Relaxed crystal structures

Ga2MoO6 (P42/mnm), relaxed in r2SCANh:
{"group": "P4_2/mnm", "cell": {"a": 4.565, "c": 8.823}, "sites": [["Ga", "4e", 0, 0, 0.3364], ["Mo", "2a", 0, 0, 0], ["O", "4f", 0.2983, 0.2983, 0], ["O", "8j", 0.3044, 0.3044, 0.3396]]}

Ga16Mo7SeO48 (Fmmm), relaxed in r2SCANh:
{"group": "Fmmm", "cell": {"a": 12.858, "b": 12.879, "c": 17.615}, "sites": [["Ga", "8i", 0, 0, 0.1686], ["Ga", "8i", 0, 0, 0.3343], ["Ga", "16j", 0.25, 0.25, 0.1681], ["Ga", "16m", 0, 0.2483, 0.419], ["Ga", "16n", 0.2467, 0, 0.4181], ["Mo", "4a", 0, 0, 0], ["Mo", "8c", 0, 0.25, 0.25], ["Mo", "8d", 0.25, 0, 0.25], ["Mo", "8e", 0.25, 0.25, 0], ["Se", "4b", 0, 0, 0.5], ["O", "8g", 0.1522, 0, 0], ["O", "8g", 0.3587, 0, 0], ["O", "16k", 0.25, 0.1494, 0.25], ["O", "16m", 0, 0.0932, 0.4232], ["O", "16m", 0, 0.098, 0.0799], ["O", "16m", 0, 0.101, 0.2508], ["O", "16n", 0.1521, 0, 0.1698], ["O", "16n", 0.152, 0, 0.3301], ["O", "16o", 0.1009, 0.25, 0], ["O", "32p", 0.0974, 0.2491, 0.3311], ["O", "32p", 0.2496, 0.152, 0.4198]]}

Ga15Mo8AsO48 (Fmm2), relaxed in r2SCANh:
{"group": "Fmm2", "cell": {"a": 12.811, "b": 12.891, "c": 17.779}, "sites": [["Ga", "4a", 0, 0, 0], ["Ga", "4a", 0, 0, 0.1686], ["Ga", "4a", 0, 0, 0.501], ["Ga", "8b", 0.25, 0.25, 0.0011], ["Ga", "8b", 0.25, 0.25, 0.165], ["Ga", "8c", 0, 0.2442, 0.7506], ["Ga", "8c", 0, 0.2446, 0.413], ["Ga", "8d", 0.2491, 0, 0.2509], ["Ga", "8d", 0.2487, 0, 0.4153], ["Mo", "4a", 0, 0, 0.3336], ["Mo", "4a", 0, 0, 0.8355], ["Mo", "8b", 0.25, 0.25, 0.3325], ["Mo", "8c", 0, 0.2455, 0.0796], ["Mo", "8d", 0.2454, 0, 0.0843], ["As", "4a", 0, 0, 0.6654], ["O", "8c", 0, 0.1437, 0.6648], ["O", "8c", 0, 0.1475, 0.8336], ["O", "8c", 0, 0.1492, 0.3311], ["O", "8c", 0, 0.1515, 0.5043], ["O", "8c", 0, 0.1536, 0.002], ["O", "8c", 0, 0.1606, 0.164], ["O", "8d", 0.0954, 0, 0.5893], ["O", "8d", 0.0948, 0, 0.7439], ["O", "8d", 0.0984, 0, 0.0844], ["O", "8d", 0.099, 0, 0.2485], ["O", "8d", 0.0989, 0, 0.418], ["O", "8d", 0.0991, 0, 0.9187], ["O", "16e", 0.149, 0.2495, 0.0835], ["O", "16e", 0.1521, 0.2492, 0.414], ["O", "16e", 0.1524, 0.2495, 0.7533], ["O", "16e", 0.2482, 0.0976, 0.5058], ["O", "16e", 0.2478, 0.1007, 0.8327], ["O", "16e", 0.2496, 0.0986, 0.1626]]}

ScGa15Mo8O48 (Fmm2), relaxed in r2SCANh:
{"group": "Fmm2", "cell": {"a": 12.934, "b": 12.946, "c": 17.713}, "sites": [["Sc", "4a", 0, 0, 0], ["Ga", "4a", 0, 0, 0.1658], ["Ga", "4a", 0, 0, 0.5], ["Ga", "4a", 0, 0, 0.6639], ["Ga", "8b", 0.25, 0.25, 0.0001], ["Ga", "8b", 0.25, 0.25, 0.1638], ["Ga", "8c", 0, 0.2461, 0.4136], ["Ga", "8c", 0, 0.2487, 0.7505], ["Ga", "8d", 0.2469, 0, 0.4136], ["Ga", "8d", 0.2477, 0, 0.7503], ["Mo", "4a", 0, 0, 0.3312], ["Mo", "4a", 0, 0, 0.8314], ["Mo", "8b", 0.25, 0.25, 0.3318], ["Mo", "8c", 0, 0.2494, 0.583], ["Mo", "8d", 0.2481, 0, 0.5831], ["O", "8c", 0, 0.1488, 0.3312], ["O", "8c", 0, 0.1495, 0.8321], ["O", "8c", 0, 0.1498, 0.502], ["O", "8c", 0, 0.1511, 0.6612], ["O", "8c", 0, 0.1535, 0.1627], ["O", "8c", 0, 0.1591, 0.0005], ["O", "8d", 0.0969, 0, 0.4118], ["O", "8d", 0.0969, 0, 0.7493], ["O", "8d", 0.0987, 0, 0.2524], ["O", "8d", 0.1004, 0, 0.9064], ["O", "8d", 0.1011, 0, 0.582], ["O", "8d", 0.1031, 0, 0.087], ["O", "16e", 0.1492, 0.2496, 0.0819], ["O", "16e", 0.1522, 0.2494, 0.7517], ["O", "16e", 0.1526, 0.2489, 0.4119], ["O", "16e", 0.2483, 0.0983, 0.6621], ["O", "16e", 0.2488, 0.097, 0.0015], ["O", "16e", 0.2495, 0.101, 0.3316]]}

Ga15AlMo8O48 (Fmm2), relaxed in r2SCANh:
{"group": "Fmm2", "cell": {"a": 12.893, "b": 12.897, "c": 17.611}, "sites": [["Ga", "4a", 0, 0, 0], ["Ga", "4a", 0, 0, 0.1632], ["Ga", "4a", 0, 0, 0.501], ["Ga", "8b", 0.25, 0.25, 0.1635], ["Ga", "8b", 0.25, 0.25, 0.4999], ["Ga", "8c", 0, 0.2495, 0.7498], ["Ga", "8c", 0, 0.2499, 0.4138], ["Ga", "8d", 0.2482, 0, 0.7495], ["Ga", "8d", 0.2489, 0, 0.4133], ["Al", "4a", 0, 0, 0.6642], ["Mo", "4a", 0, 0, 0.3313], ["Mo", "4a", 0, 0, 0.8313], ["Mo", "8b", 0.25, 0.25, 0.3316], ["Mo", "8c", 0, 0.249, 0.5825], ["Mo", "8d", 0.2486, 0, 0.5819], ["O", "8c", 0, 0.1493, 0.3317], ["O", "8c", 0, 0.1491, 0.6609], ["O", "8c", 0, 0.1489, 0.8314], ["O", "8c", 0, 0.1518, 0.5015], ["O", "8c", 0, 0.1527, 0.0012], ["O", "8c", 0, 0.1527, 0.1622], ["O", "8d", 0.0952, 0, 0.748], ["O", "8d", 0.0974, 0, 0.4124], ["O", "8d", 0.0982, 0, 0.2516], ["O", "8d", 0.0984, 0, 0.9108], ["O", "8d", 0.0992, 0, 0.5851], ["O", "8d", 0.1013, 0, 0.0817], ["O", "16e", 0.1491, 0.25, 0.0817], ["O", "16e", 0.1524, 0.2498, 0.4119], ["O", "16e", 0.1519, 0.2496, 0.7513], ["O", "16e", 0.2489, 0.0976, 0.5015], ["O", "16e", 0.2496, 0.0981, 0.162], ["O", "16e", 0.2495, 0.1008, 0.8312]]}

TlGa15Mo8O48 (Fmm2), relaxed in r2SCAN:
{"group": "Fmm2", "cell": {"a": 13.003, "b": 13.018, "c": 17.849}, "sites": [["Tl", "4a", 0, 0, 0], ["Ga", "4a", 0, 0, 0.1689], ["Ga", "4a", 0, 0, 0.5002], ["Ga", "4a", 0, 0, 0.663], ["Ga", "8b", 0.25, 0.25, 0.0003], ["Ga", "8b", 0.25, 0.25, 0.164], ["Ga", "8c", 0, 0.2458, 0.4131], ["Ga", "8c", 0, 0.2494, 0.7511], ["Ga", "8d", 0.2453, 0, 0.413], ["Ga", "8d", 0.2468, 0, 0.7501], ["Mo", "4a", 0, 0, 0.3317], ["Mo", "4a", 0, 0, 0.8296], ["Mo", "8b", 0.25, 0.25, 0.3316], ["Mo", "8c", 0, 0.247, 0.5843], ["Mo", "8d", 0.2475, 0, 0.5836], ["O", "8c", 0, 0.1486, 0.3315], ["O", "8c", 0, 0.1496, 0.5024], ["O", "8c", 0, 0.1503, 0.6613], ["O", "8c", 0, 0.15, 0.8317], ["O", "8c", 0, 0.1538, 0.1626], ["O", "8c", 0, 0.1635, 0.9991], ["O", "8d", 0.0961, 0, 0.7478], ["O", "8d", 0.0965, 0, 0.4126], ["O", "8d", 0.0991, 0, 0.2538], ["O", "8d", 0.1004, 0, 0.5819], ["O", "8d", 0.1063, 0, 0.0942], ["O", "8d", 0.1059, 0, 0.9002], ["O", "16e", 0.1492, 0.2497, 0.0821], ["O", "16e", 0.1516, 0.2493, 0.7517], ["O", "16e", 0.1532, 0.2484, 0.4119], ["O", "16e", 0.2456, 0.0989, 0.6626], ["O", "16e", 0.2476, 0.0964, 0.0018], ["O", "16e", 0.2482, 0.1012, 0.3307]]}

Ga15Mo8BO48 (Fmm2), relaxed in r2SCANh:
{"group": "Fmm2", "cell": {"a": 12.795, "b": 12.857, "c": 17.839}, "sites": [["Ga", "4a", 0, 0, 0], ["Ga", "4a", 0, 0, 0.1663], ["Ga", "4a", 0, 0, 0.4917], ["Ga", "8b", 0.25, 0.25, 0.0046], ["Ga", "8b", 0.25, 0.25, 0.1682], ["Ga", "8c", 0, 0.241, 0.9156], ["Ga", "8c", 0, 0.2453, 0.2524], ["Ga", "8d", 0.2461, 0, 0.2583], ["Ga", "8d", 0.2463, 0, 0.9192], ["Mo", "4a", 0, 0, 0.3354], ["Mo", "4a", 0, 0, 0.8252], ["Mo", "8b", 0.25, 0.25, 0.3364], ["Mo", "8c", 0, 0.2481, 0.0842], ["Mo", "8d", 0.2389, 0, 0.5875], ["B", "4a", 0, 0, 0.6225], ["O", "8c", 0, 0.0952, 0.2504], ["O", "8c", 0, 0.095, 0.5777], ["O", "8c", 0, 0.0954, 0.9181], ["O", "8c", 0, 0.1, 0.0856], ["O", "8c", 0, 0.1026, 0.4089], ["O", "8c", 0, 0.1047, 0.762], ["O", "8d", 0.1171, 0, 0.6489], ["O", "8d", 0.1482, 0, 0.3371], ["O", "8d", 0.1496, 0, 0.4988], ["O", "8d", 0.1508, 0, 0.8352], ["O", "8d", 0.1599, 0, 0.0085], ["O", "8d", 0.1646, 0, 0.167], ["O", "16e", 0.0968, 0.2482, 0.6639], ["O", "16e", 0.0981, 0.2497, 0.0051], ["O", "16e", 0.1012, 0.2475, 0.334], ["O", "16e", 0.2467, 0.1491, 0.5864], ["O", "16e", 0.2479, 0.1513, 0.7542], ["O", "16e", 0.2485, 0.1532, 0.9151]]}

InGa15Mo8O48 (Fmm2), relaxed in r2SCANh:
{"group": "Fmm2", "cell": {"a": 12.945, "b": 12.958, "c": 17.738}, "sites": [["In", "4a", 0, 0, 0], ["Ga", "4a", 0, 0, 0.1676], ["Ga", "4a", 0, 0, 0.5006], ["Ga", "4a", 0, 0, 0.6636], ["Ga", "8b", 0.25, 0.25, 0.0006], ["Ga", "8b", 0.25, 0.25, 0.1643], ["Ga", "8c", 0, 0.2464, 0.4139], ["Ga", "8c", 0, 0.2492, 0.7512], ["Ga", "8d", 0.2471, 0, 0.4136], ["Ga", "8d", 0.2484, 0, 0.7505], ["Mo", "4a", 0, 0, 0.3323], ["Mo", "4a", 0, 0, 0.8303], ["Mo", "8b", 0.25, 0.25, 0.3321], ["Mo", "8c", 0, 0.248, 0.5839], ["Mo", "8d", 0.2482, 0, 0.5835], ["O", "8c", 0, 0.1486, 0.3319], ["O", "8c", 0, 0.1497, 0.5025], ["O", "8c", 0, 0.1495, 0.8323], ["O", "8c", 0, 0.1506, 0.6618], ["O", "8c", 0, 0.1539, 0.1626], ["O", "8c", 0, 0.1609, 0.0004], ["O", "8d", 0.0971, 0, 0.4124], ["O", "8d", 0.0967, 0, 0.7495], ["O", "8d", 0.0983, 0, 0.2533], ["O", "8d", 0.1009, 0, 0.5823], ["O", "8d", 0.1028, 0, 0.9046], ["O", "8d", 0.1044, 0, 0.0903], ["O", "16e", 0.1491, 0.25, 0.0824], ["O", "16e", 0.1519, 0.2494, 0.7521], ["O", "16e", 0.1529, 0.2488, 0.4122], ["O", "16e", 0.2474, 0.0984, 0.6628], ["O", "16e", 0.2482, 0.0968, 0.0022], ["O", "16e", 0.2489, 0.1012, 0.3314]]}

Ga16Mo7O42(SO6) (Fmmm), relaxed in r2SCANh:
{"group": "Fmmm", "cell": {"a": 12.819, "b": 12.86, "c": 17.558}, "sites": [["Ga", "8i", 0, 0, 0.1689], ["Ga", "8i", 0, 0, 0.3371], ["Ga", "16j", 0.25, 0.25, 0.1679], ["Ga", "16m", 0, 0.2469, 0.4195], ["Ga", "16n", 0.2432, 0, 0.4189], ["Mo", "4a", 0, 0, 0], ["Mo", "8c", 0, 0.25, 0.25], ["Mo", "8d", 0.25, 0, 0.25], ["Mo", "8e", 0.25, 0.25, 0], ["S", "4b", 0, 0, 0.5], ["O", "8g", 0.1541, 0, 0], ["O", "8g", 0.3657, 0, 0], ["O", "16k", 0.25, 0.1495, 0.25], ["O", "16m", 0, 0.0889, 0.4291], ["O", "16m", 0, 0.0981, 0.08], ["O", "16m", 0, 0.1012, 0.2515], ["O", "16n", 0.151, 0, 0.3305], ["O", "16n", 0.1524, 0, 0.17], ["O", "16o", 0.1009, 0.2492, 0], ["O", "32p", 0.0973, 0.2485, 0.3318], ["O", "32p", 0.2488, 0.1517, 0.4198]]}

Ga15Mo8SbO48 (Fmm2), relaxed in r2SCANh:
{"group": "Fmm2", "cell": {"a": 12.851, "b": 12.931, "c": 17.855}, "sites": [["Ga", "4a", 0, 0, 0], ["Ga", "4a", 0, 0, 0.1675], ["Ga", "4a", 0, 0, 0.4974], ["Ga", "8b", 0.25, 0.25, 0.1637], ["Ga", "8b", 0.25, 0.25, 0.4999], ["Ga", "8c", 0, 0.2453, 0.4118], ["Ga", "8c", 0, 0.2477, 0.75], ["Ga", "8d", 0.2478, 0, 0.2506], ["Ga", "8d", 0.2481, 0, 0.4143], ["Mo", "4a", 0, 0, 0.332], ["Mo", "4a", 0, 0, 0.8382], ["Mo", "8b", 0.25, 0.25, 0.3316], ["Mo", "8c", 0, 0.2428, 0.078], ["Mo", "8d", 0.244, 0, 0.0823], ["Sb", "4a", 0, 0, 0.6651], ["O", "8c", 0, 0.1475, 0.8324], ["O", "8c", 0, 0.149, 0.3304], ["O", "8c", 0, 0.1518, 0.0005], ["O", "8c", 0, 0.152, 0.6645], ["O", "8c", 0, 0.1534, 0.5035], ["O", "8c", 0, 0.1572, 0.1621], ["O", "8d", 0.0981, 0, 0.0833], ["O", "8d", 0.0988, 0, 0.2476], ["O", "8d", 0.0986, 0, 0.416], ["O", "8d", 0.0992, 0, 0.5818], ["O", "8d", 0.0994, 0, 0.9188], ["O", "8d", 0.1, 0, 0.7489], ["O", "16e", 0.1489, 0.2488, 0.0822], ["O", "16e", 0.1519, 0.2499, 0.4128], ["O", "16e", 0.1528, 0.2497, 0.2523], ["O", "16e", 0.2494, 0.098, 0.661], ["O", "16e", 0.2494, 0.1012, 0.8326], ["O", "16e", 0.2499, 0.0979, 0.0042]]}
